Relaxed surfaces of NaCaPt6Ag2B2 (P6/mmm)

Miller indices refer to the conventional cell with roughly a = 5.5 Å, c = 7.6 Å. A slab's termination, or an adsorbate's site, needn't be the most stable one. Unless it was free, the lattice is the bulk crystal's, which may come from another functional.

A (0001) slab (4 Ag, 4 B, 2 Ca, 2 Na and 12 Pt atoms), relaxed in r2SCAN with the first 12 atoms held:
24
Lattice="5.5082 0 0 -2.7541 4.7702 0 0 0 27.8824" pbc="T T F"
Pt 2.754 0 6.262
Pt -1.377 2.385 6.262
Pt 1.377 2.385 6.262
Ca 0 0 7.637
B 2.754 1.59 7.703
B 0 3.18 7.703
Pt 2.754 0 9.227
Pt -1.377 2.385 9.227
Pt 1.377 2.385 9.227
Na 0 0 11.529
Ag 2.754 1.59 11.529
Ag 0 3.18 11.529
Pt 2.754 0 13.856
Pt -1.377 2.385 13.856
Pt 1.377 2.385 13.856
Ca 0 0 15.214
B 2.754 1.59 15.334
B 0 3.18 15.334
Pt 2.754 0 16.794
Pt -1.377 2.385 16.794
Pt 1.377 2.385 16.794
Na 0 0 18.551
Ag 2.754 1.59 19.12
Ag 0 3.18 19.12

A (0001) slab with H added as an adsorbate (12 Ag, 12 B, 6 Ca, 1 H, 6 Na and 36 Pt atoms), relaxed in r2SCAN with the first 36 atoms held:
73
Lattice="0 9.5404 0 -8.2623 4.7702 0 0 0 27.8824" pbc="T T F"
Ag -2.754 1.59 6.257
Ag -5.508 3.18 6.257
Ag 0 3.18 6.257
Ag -5.508 6.36 6.257
Ag 0 6.36 6.257
Ag -2.754 7.95 6.257
Na 0 0 6.752
Na -2.754 4.77 6.752
Na -5.508 9.54 6.752
Pt -4.131 2.385 8.584
Pt -1.377 2.385 8.584
Pt -5.508 4.77 8.584
Pt 0 4.77 8.584
Pt -6.885 7.155 8.584
Pt -4.131 7.155 8.584
Pt -1.377 7.155 8.584
Pt -2.754 9.54 8.584
Pt -6.885 11.926 8.584
Ca 0 0 10.057
B -2.754 1.59 10.057
B -5.508 3.18 10.057
B 0 3.18 10.057
Ca -2.754 4.77 10.057
B -5.508 6.36 10.057
B 0 6.36 10.057
B -2.754 7.95 10.057
Ca -5.508 9.54 10.057
Pt -4.131 2.385 11.529
Pt -1.377 2.385 11.529
Pt -5.508 4.77 11.529
Pt 0 4.77 11.529
Pt -6.885 7.155 11.529
Pt -4.131 7.155 11.529
Pt -1.377 7.155 11.529
Pt -2.754 9.54 11.529
Pt -6.885 11.926 11.529
Ag -2.751 1.593 13.842
Ag -5.507 3.184 13.842
Ag -0.003 3.178 13.842
Ag -5.509 6.357 13.842
Ag -0.054 6.391 13.869
Ag -2.7 7.919 13.869
Na -8.255 4.782 13.982
Na -2.761 4.758 13.982
Na -5.508 9.54 13.985
Pt -4.123 2.399 16.145
Pt -6.893 7.142 16.145
Pt -4.151 7.162 16.144
Pt -8.247 9.526 16.144
Pt -2.77 9.555 16.144
Pt -6.865 11.919 16.144
Pt -1.377 2.385 16.152
Pt -5.508 4.77 16.152
Pt -1.377 7.155 16.285
B -2.758 1.6 17.682
B -5.498 3.181 17.682
B -5.518 6.359 17.682
B -8.258 7.941 17.682
B -2.813 7.985 17.654
B -8.203 11.096 17.654
Ca -8.253 4.786 17.771
Ca -2.763 4.754 17.771
Ca -5.508 9.54 17.758
Pt -4.126 2.393 19.129
Pt -1.377 2.385 19.13
Pt -5.508 4.77 19.13
Pt -6.89 7.147 19.129
Pt -4.141 7.155 19.112
Pt -1.377 7.155 19.1
Pt -8.258 9.532 19.112
Pt -2.759 9.549 19.112
Pt -6.875 11.926 19.112
H -1.377 7.155 20.68

A (0001) slab with H added as an adsorbate (12 Ag, 12 B, 6 Ca, 1 H, 6 Na and 36 Pt atoms), relaxed in r2SCAN with the first 36 atoms held:
73
Lattice="0 9.5404 0 -8.2623 4.7702 0 0 0 27.8824" pbc="T T F"
Ag -2.754 1.59 6.257
Ag -5.508 3.18 6.257
Ag 0 3.18 6.257
Ag -5.508 6.36 6.257
Ag 0 6.36 6.257
Ag -2.754 7.95 6.257
Na 0 0 6.752
Na -2.754 4.77 6.752
Na -5.508 9.54 6.752
Pt -4.131 2.385 8.584
Pt -1.377 2.385 8.584
Pt -5.508 4.77 8.584
Pt 0 4.77 8.584
Pt -6.885 7.155 8.584
Pt -4.131 7.155 8.584
Pt -1.377 7.155 8.584
Pt -2.754 9.54 8.584
Pt -6.885 11.926 8.584
Ca 0 0 10.057
B -2.754 1.59 10.057
B -5.508 3.18 10.057
B 0 3.18 10.057
Ca -2.754 4.77 10.057
B -5.508 6.36 10.057
B 0 6.36 10.057
B -2.754 7.95 10.057
Ca -5.508 9.54 10.057
Pt -4.131 2.385 11.529
Pt -1.377 2.385 11.529
Pt -5.508 4.77 11.529
Pt 0 4.77 11.529
Pt -6.885 7.155 11.529
Pt -4.131 7.155 11.529
Pt -1.377 7.155 11.529
Pt -2.754 9.54 11.529
Pt -6.885 11.926 11.529
Ag -5.49 3.169 13.849
Ag -0.019 3.169 13.849
Ag -5.508 6.36 13.841
Ag 0 6.36 13.841
Ag -2.754 7.972 13.849
Ag -2.754 1.59 13.87
Na -8.254 4.766 13.963
Na -2.754 4.779 13.963
Na -5.516 9.536 13.963
Pt -5.523 4.776 16.145
Pt -4.129 7.14 16.145
Pt -1.379 7.14 16.145
Pt -6.873 7.165 16.145
Pt -8.248 9.546 16.145
Pt -6.898 11.935 16.145
Pt -4.142 2.392 16.19
Pt -1.366 2.392 16.19
Pt -2.754 9.527 16.19
B -2.754 1.59 17.644
B -5.533 3.194 17.673
B -5.508 6.36 17.679
B 0 6.36 17.679
B -2.754 7.922 17.673
B -8.238 7.965 17.673
Ca -8.254 4.765 17.759
Ca -2.754 4.78 17.759
Ca -5.516 9.536 17.759
Pt -4.121 2.379 19.133
Pt -1.388 2.379 19.133
Pt -5.504 4.772 19.121
Pt -0.004 4.772 19.121
Pt -6.886 7.151 19.121
Pt -4.134 7.158 19.121
Pt -1.374 7.158 19.121
Pt -2.754 9.553 19.133
Pt -6.884 11.922 19.121
H -2.754 1.59 20.237

A (0001) slab with S added as an adsorbate (12 Ag, 12 B, 6 Ca, 6 Na, 36 Pt and 1 S atoms), relaxed in r2SCAN with the first 36 atoms held:
73
Lattice="0 9.5404 0 -8.2623 4.7702 0 0 0 27.8824" pbc="T T F"
Ag -2.754 1.59 6.257
Ag -5.508 3.18 6.257
Ag 0 3.18 6.257
Ag -5.508 6.36 6.257
Ag 0 6.36 6.257
Ag -2.754 7.95 6.257
Na 0 0 6.752
Na -2.754 4.77 6.752
Na -5.508 9.54 6.752
Pt -4.131 2.385 8.584
Pt -1.377 2.385 8.584
Pt -5.508 4.77 8.584
Pt 0 4.77 8.584
Pt -6.885 7.155 8.584
Pt -4.131 7.155 8.584
Pt -1.377 7.155 8.584
Pt -2.754 9.54 8.584
Pt -6.885 11.926 8.584
Ca 0 0 10.057
B -2.754 1.59 10.057
B -5.508 3.18 10.057
B 0 3.18 10.057
Ca -2.754 4.77 10.057
B -5.508 6.36 10.057
B 0 6.36 10.057
B -2.754 7.95 10.057
Ca -5.508 9.54 10.057
Pt -4.131 2.385 11.529
Pt -1.377 2.385 11.529
Pt -5.508 4.77 11.529
Pt 0 4.77 11.529
Pt -6.885 7.155 11.529
Pt -4.131 7.155 11.529
Pt -1.377 7.155 11.529
Pt -2.754 9.54 11.529
Pt -6.885 11.926 11.529
Ag -5.508 3.18 13.828
Ag 0 3.18 13.828
Ag -5.456 6.39 13.852
Ag -0.052 6.39 13.852
Ag -2.754 7.95 13.909
Ag -2.754 11.07 13.852
Na -2.754 4.744 13.977
Na -8.24 4.783 13.977
Na -5.531 9.553 13.977
Pt -4.123 2.426 16.127
Pt -1.385 2.426 16.127
Pt -5.548 4.756 16.127
Pt -6.917 7.128 16.127
Pt -8.223 9.526 16.127
Pt -6.853 11.898 16.127
Pt -4.161 7.138 16.249
Pt -1.347 7.138 16.249
Pt -2.754 9.575 16.249
B -2.754 7.95 17.625
B -2.754 1.663 17.66
B -5.508 3.18 17.672
B 0 3.18 17.672
B -5.571 6.324 17.66
B -8.199 11.094 17.66
Ca -8.259 4.772 17.763
Ca -2.754 4.766 17.763
Ca -5.512 9.543 17.763
Pt -1.37 2.384 19.112
Pt -5.504 4.765 19.112
Pt -0.005 4.765 19.112
Pt -6.888 7.162 19.112
Pt -6.883 11.932 19.112
Pt -4.138 11.924 19.112
Pt -4.143 7.149 19.161
Pt -1.366 7.149 19.161
Pt -2.754 9.554 19.161
S -2.754 7.95 20.887

A (0001) slab with S added as an adsorbate (12 Ag, 12 B, 6 Ca, 6 Na, 36 Pt and 1 S atoms), relaxed in r2SCAN with the first 36 atoms held:
73
Lattice="0 9.5404 0 -8.2623 4.7702 0 0 0 27.8824" pbc="T T F"
Pt -4.131 2.385 6.262
Pt -1.377 2.385 6.262
Pt -5.508 4.77 6.262
Pt 0 4.77 6.262
Pt -6.885 7.155 6.262
Pt -4.131 7.155 6.262
Pt -1.377 7.155 6.262
Pt -2.754 9.54 6.262
Pt -6.885 11.926 6.262
Ca 0 0 7.637
Ca -2.754 4.77 7.637
Ca -5.508 9.54 7.637
B -2.754 1.59 7.703
B -5.508 3.18 7.703
B 0 3.18 7.703
B -5.508 6.36 7.703
B 0 6.36 7.703
B -2.754 7.95 7.703
Pt -4.131 2.385 9.227
Pt -1.377 2.385 9.227
Pt -5.508 4.77 9.227
Pt 0 4.77 9.227
Pt -6.885 7.155 9.227
Pt -4.131 7.155 9.227
Pt -1.377 7.155 9.227
Pt -2.754 9.54 9.227
Pt -6.885 11.926 9.227
Na 0 0 11.529
Ag -2.754 1.59 11.529
Ag -5.508 3.18 11.529
Ag 0 3.18 11.529
Na -2.754 4.77 11.529
Ag -5.508 6.36 11.529
Ag 0 6.36 11.529
Ag -2.754 7.95 11.529
Na -5.508 9.54 11.529
Pt -8.256 9.54 13.816
Pt -1.379 2.386 13.868
Pt -5.505 4.77 13.866
Pt -6.882 7.162 13.852
Pt -4.135 7.159 13.859
Pt -1.379 7.154 13.868
Pt -2.76 9.54 13.86
Pt -6.882 11.919 13.852
Pt -4.135 11.922 13.859
Ca -8.255 4.77 15.213
Ca -2.735 4.77 15.244
B -2.755 1.591 15.327
B -5.518 6.365 15.331
B -2.755 7.949 15.327
B -8.26 7.965 15.337
Ca -5.522 9.54 15.276
B -8.26 11.116 15.337
B -5.518 12.716 15.331
Pt -4.126 2.388 16.785
Pt -1.355 2.374 16.811
Pt -5.506 4.77 16.798
Pt -6.893 7.144 16.809
Pt -4.126 7.153 16.785
Pt -1.355 7.167 16.811
Pt -8.259 9.54 16.788
Pt -2.745 9.54 16.788
Pt -6.893 11.936 16.809
Na -8.255 4.77 18.552
Na -2.628 4.77 18.688
Na -5.653 9.54 18.846
Ag -0.028 3.14 19.147
Ag -5.438 3.224 19.113
Ag -5.438 6.317 19.113
Ag -0.028 6.401 19.147
Ag -2.783 7.982 19.107
Ag -2.783 11.099 19.107
S -7.766 9.54 20.803
